Relaxed structures from a DFT study of CH2C(O)CHC(CH2)O adsorbed on Sc/Si-terminated ScSi(010) (axes c < a < b)

They can include metastable forms and reference structures, such as a clean host or a free molecule. Learned potentials proposed many of the starting structures, and made any amorphous part.

A slab (C5H5O2Sc32Si32), relaxed in rev-vdW-DF2 with the first 32 atoms held:
76
Lattice="10.8048 0 0 -0.896 10.7675 0 0 0 25" pbc="T T F"
Sc 0.619 0.673 6
Sc 6.022 0.673 6
Sc 3.096 3.365 6
Sc 8.499 3.365 6
Sc 0.171 6.057 6
Sc 5.574 6.057 6
Sc 2.648 8.749 6
Sc 8.051 8.749 6
Si 3.321 0.673 6.562
Si 8.723 0.673 6.562
Si 0.395 3.365 6.562
Si 5.798 3.365 6.562
Si 2.873 6.057 6.562
Si 8.275 6.057 6.562
Si -0.053 8.749 6.562
Si 5.35 8.749 6.562
Si 4.559 2.019 8.182
Si 9.961 2.019 8.182
Si 1.634 4.711 8.182
Si 7.036 4.711 8.182
Si 4.111 7.403 8.182
Si 9.514 7.403 8.182
Si 1.186 10.095 8.182
Si 6.588 10.095 8.182
Sc 1.858 2.019 8.744
Sc 7.26 2.019 8.744
Sc 4.335 4.711 8.744
Sc 9.738 4.711 8.744
Sc 1.41 7.403 8.744
Sc 6.812 7.403 8.744
Sc 3.887 10.095 8.744
Sc 9.289 10.095 8.744
Sc 4.556 2.013 10.922
Sc 9.944 2.016 10.944
Sc 1.629 4.707 10.923
Sc 7.045 4.711 10.943
Sc 4.111 7.411 10.943
Sc 9.52 7.39 10.935
Sc 1.184 10.077 10.943
Sc 6.575 10.1 10.935
Si 1.836 1.995 11.473
Si 7.248 2.031 11.53
Si 4.351 4.727 11.484
Si 9.738 4.695 11.523
Si 1.422 7.392 11.528
Si 6.81 7.4 11.495
Si 3.872 10.094 11.521
Si 9.287 10.092 11.492
Si 3.093 3.359 12.928
Si 0.612 0.665 13.133
Si 6.022 0.661 13.126
Si 0.16 6.057 13.126
Si 5.574 6.056 13.143
Si 8.499 3.363 13.184
Si 2.646 8.748 13.181
Si 8.049 8.747 13.159
Sc 8.719 0.663 13.595
Sc 8.271 6.063 13.589
Sc -0.062 8.744 13.594
Sc 5.356 8.745 13.588
Sc 3.328 0.768 13.809
Sc 5.724 3.343 13.804
Sc 0.494 3.38 13.811
Sc 2.858 5.986 13.797
O 3.618 1.673 15.554
O 1.385 3.737 15.553
C 4.317 2.737 15.941
C 2.39 4.518 15.938
C 3.746 4.051 16.009
C 5.716 2.605 16.117
C 2.15 5.902 16.115
H 6.12 1.6 16.24
H 1.116 6.225 16.241
H 4.437 4.799 16.41
H 6.244 3.408 16.64
H 2.909 6.492 16.637

A slab (C5H5O2Sc32Si32), relaxed in rev-vdW-DF2 with the first 32 atoms held:
76
Lattice="10.8048 0 0 -0.896 10.7675 0 0 0 25" pbc="T T F"
Sc 0.619 0.673 6
Sc 6.022 0.673 6
Sc 3.096 3.365 6
Sc 8.499 3.365 6
Sc 0.171 6.057 6
Sc 5.574 6.057 6
Sc 2.648 8.749 6
Sc 8.051 8.749 6
Si 3.321 0.673 6.562
Si 8.723 0.673 6.562
Si 0.395 3.365 6.562
Si 5.798 3.365 6.562
Si 2.873 6.057 6.562
Si 8.275 6.057 6.562
Si -0.053 8.749 6.562
Si 5.35 8.749 6.562
Si 4.559 2.019 8.182
Si 9.961 2.019 8.182
Si 1.634 4.711 8.182
Si 7.036 4.711 8.182
Si 4.111 7.403 8.182
Si 9.514 7.403 8.182
Si 1.186 10.095 8.182
Si 6.588 10.095 8.182
Sc 1.858 2.019 8.744
Sc 7.26 2.019 8.744
Sc 4.335 4.711 8.744
Sc 9.738 4.711 8.744
Sc 1.41 7.403 8.744
Sc 6.812 7.403 8.744
Sc 3.887 10.095 8.744
Sc 9.289 10.095 8.744
Sc 4.536 2.018 10.939
Sc 9.967 2.013 10.937
Sc 1.653 4.707 10.947
Sc 7.025 4.721 10.923
Sc 4.133 7.382 10.946
Sc 9.512 7.425 10.939
Sc 1.169 10.109 10.942
Sc 6.593 10.075 10.947
Si 1.848 2.031 11.545
Si 7.233 1.999 11.457
Si 4.345 4.695 11.549
Si 9.755 4.739 11.457
Si 1.418 7.407 11.468
Si 6.829 7.393 11.55
Si 3.883 10.086 11.468
Si 9.276 10.103 11.545
Si 8.494 3.369 12.898
Si 6.005 0.655 13.07
Si 0.187 6.074 13.071
Si 0.614 0.677 13.187
Si 3.097 3.358 13.197
Si 5.585 6.045 13.188
Si 2.656 8.741 13.154
Si 8.058 8.748 13.197
Sc 3.336 0.656 13.586
Sc 2.853 6.055 13.604
Sc -0.035 8.734 13.587
Sc 5.349 8.768 13.604
Sc 8.701 0.776 13.782
Sc 5.913 3.32 13.813
Sc 0.291 3.377 13.782
Sc 8.329 5.944 13.813
O 6.813 2.902 15.554
O 8.818 5.079 15.554
C 7.869 2.163 15.866
C 9.212 2.704 15.864
C 9.64 4.087 15.866
C 7.731 0.771 16.052
C 0.211 4.339 16.053
H 6.727 0.369 16.189
H 0.529 5.373 16.191
H 9.945 2.029 16.316
H 8.543 0.237 16.556
H 0.811 3.574 16.556

A slab (C5H5O2Sc32Si32), relaxed in rev-vdW-DF2 with the first 32 atoms held:
76
Lattice="10.8048 0 0 -0.896 10.7675 0 0 0 25" pbc="T T F"
Sc 0.619 0.673 6
Sc 6.022 0.673 6
Sc 3.096 3.365 6
Sc 8.499 3.365 6
Sc 0.171 6.057 6
Sc 5.574 6.057 6
Sc 2.648 8.749 6
Sc 8.051 8.749 6
Si 3.321 0.673 6.562
Si 8.723 0.673 6.562
Si 0.395 3.365 6.562
Si 5.798 3.365 6.562
Si 2.873 6.057 6.562
Si 8.275 6.057 6.562
Si -0.053 8.749 6.562
Si 5.35 8.749 6.562
Si 4.559 2.019 8.182
Si 9.961 2.019 8.182
Si 1.634 4.711 8.182
Si 7.036 4.711 8.182
Si 4.111 7.403 8.182
Si 9.514 7.403 8.182
Si 1.186 10.095 8.182
Si 6.588 10.095 8.182
Sc 1.858 2.019 8.744
Sc 7.26 2.019 8.744
Sc 4.335 4.711 8.744
Sc 9.738 4.711 8.744
Sc 1.41 7.403 8.744
Sc 6.812 7.403 8.744
Sc 3.887 10.095 8.744
Sc 9.289 10.095 8.744
Sc 4.556 2.024 10.928
Sc 9.984 2.02 10.939
Sc 1.657 4.696 10.95
Sc 7.034 4.723 10.945
Sc 4.112 7.382 10.95
Sc 9.49 7.413 10.938
Sc 1.163 10.098 10.925
Sc 6.587 10.08 10.939
Si 1.395 7.391 11.449
Si 1.875 2.014 11.539
Si 7.276 2.032 11.478
Si 9.745 4.715 11.48
Si 3.869 10.082 11.457
Si 9.279 10.1 11.531
Si 4.351 4.698 11.556
Si 6.794 7.407 11.55
Si 6.022 0.655 12.95
Si 2.608 8.733 13.012
Si 8.512 3.382 13.101
Si 0.63 0.672 13.168
Si 3.112 3.359 13.196
Si 5.587 6.04 13.198
Si 0.188 6.063 13.153
Si 8.032 8.752 13.179
Sc 0.392 3.377 13.597
Sc 8.299 6.049 13.588
Sc 2.888 6.116 13.633
Sc -0.045 8.742 13.58
Sc 3.392 0.596 13.803
Sc 8.703 0.7 13.779
Sc 5.834 3.243 13.78
Sc 5.258 8.816 13.831
O 3.125 10.704 15.591
O 8.189 1.028 15.688
C 6.873 0.962 15.863
C 6.124 2.164 15.944
C 3.956 8.477 15.94
C 4.135 9.889 15.892
C 5.474 10.373 15.91
H 2.933 8.105 16.035
H 6.245 9.654 16.216
H 6.731 3.024 16.271
H 5.123 2.098 16.381
H 4.716 7.91 16.49

A slab (C5H5O2Sc32Si32), relaxed in rev-vdW-DF2 with the first 32 atoms held:
76
Lattice="10.8048 0 0 -0.896 10.7675 0 0 0 25" pbc="T T F"
Sc 0.619 0.673 6
Sc 6.022 0.673 6
Sc 3.096 3.365 6
Sc 8.499 3.365 6
Sc 0.171 6.057 6
Sc 5.574 6.057 6
Sc 2.648 8.749 6
Sc 8.051 8.749 6
Si 3.321 0.673 6.562
Si 8.723 0.673 6.562
Si 0.395 3.365 6.562
Si 5.798 3.365 6.562
Si 2.873 6.057 6.562
Si 8.275 6.057 6.562
Si -0.053 8.749 6.562
Si 5.35 8.749 6.562
Si 4.559 2.019 8.182
Si 9.961 2.019 8.182
Si 1.634 4.711 8.182
Si 7.036 4.711 8.182
Si 4.111 7.403 8.182
Si 9.514 7.403 8.182
Si 1.186 10.095 8.182
Si 6.588 10.095 8.182
Sc 1.858 2.019 8.744
Sc 7.26 2.019 8.744
Sc 4.335 4.711 8.744
Sc 9.738 4.711 8.744
Sc 1.41 7.403 8.744
Sc 6.812 7.403 8.744
Sc 3.887 10.095 8.744
Sc 9.289 10.095 8.744
Sc 4.559 2.02 10.937
Sc 9.964 2.014 10.935
Sc 1.63 4.705 10.939
Sc 7.03 4.718 10.93
Sc 4.113 7.397 10.924
Sc 9.502 7.404 10.947
Sc 1.19 10.094 10.931
Sc 6.597 10.093 10.948
Si 1.859 2.02 11.511
Si 7.258 2.013 11.495
Si 4.328 4.711 11.499
Si 9.735 4.715 11.497
Si 1.396 7.388 11.478
Si 6.803 7.418 11.54
Si 3.907 10.101 11.497
Si 9.291 10.083 11.524
Si 2.651 8.733 12.968
Si 0.607 0.677 13.13
Si 6.035 0.661 13.14
Si 3.091 3.379 13.148
Si 5.574 6.032 13.103
Si 0.17 6.056 13.142
Si 8.496 3.367 13.158
Si 8.057 8.753 13.19
Sc 8.721 0.685 13.591
Sc 0.386 3.368 13.591
Sc 5.801 3.357 13.581
Sc 8.266 6.052 13.601
Sc 3.308 0.666 13.761
Sc 2.896 6.113 13.803
Sc 0.049 8.756 13.767
Sc 5.255 8.693 13.896
O 3.343 6.812 15.61
O 3.108 0.209 15.688
C 1.085 8.916 15.94
C 2.293 9.658 15.877
C 4.133 7.824 15.984
C 3.642 9.162 15.956
C 5.528 7.625 16.1
H 5.895 6.604 16.184
H 4.361 9.945 16.226
H 1.144 7.899 16.337
H 0.234 9.519 16.299
H 6.105 8.393 16.626
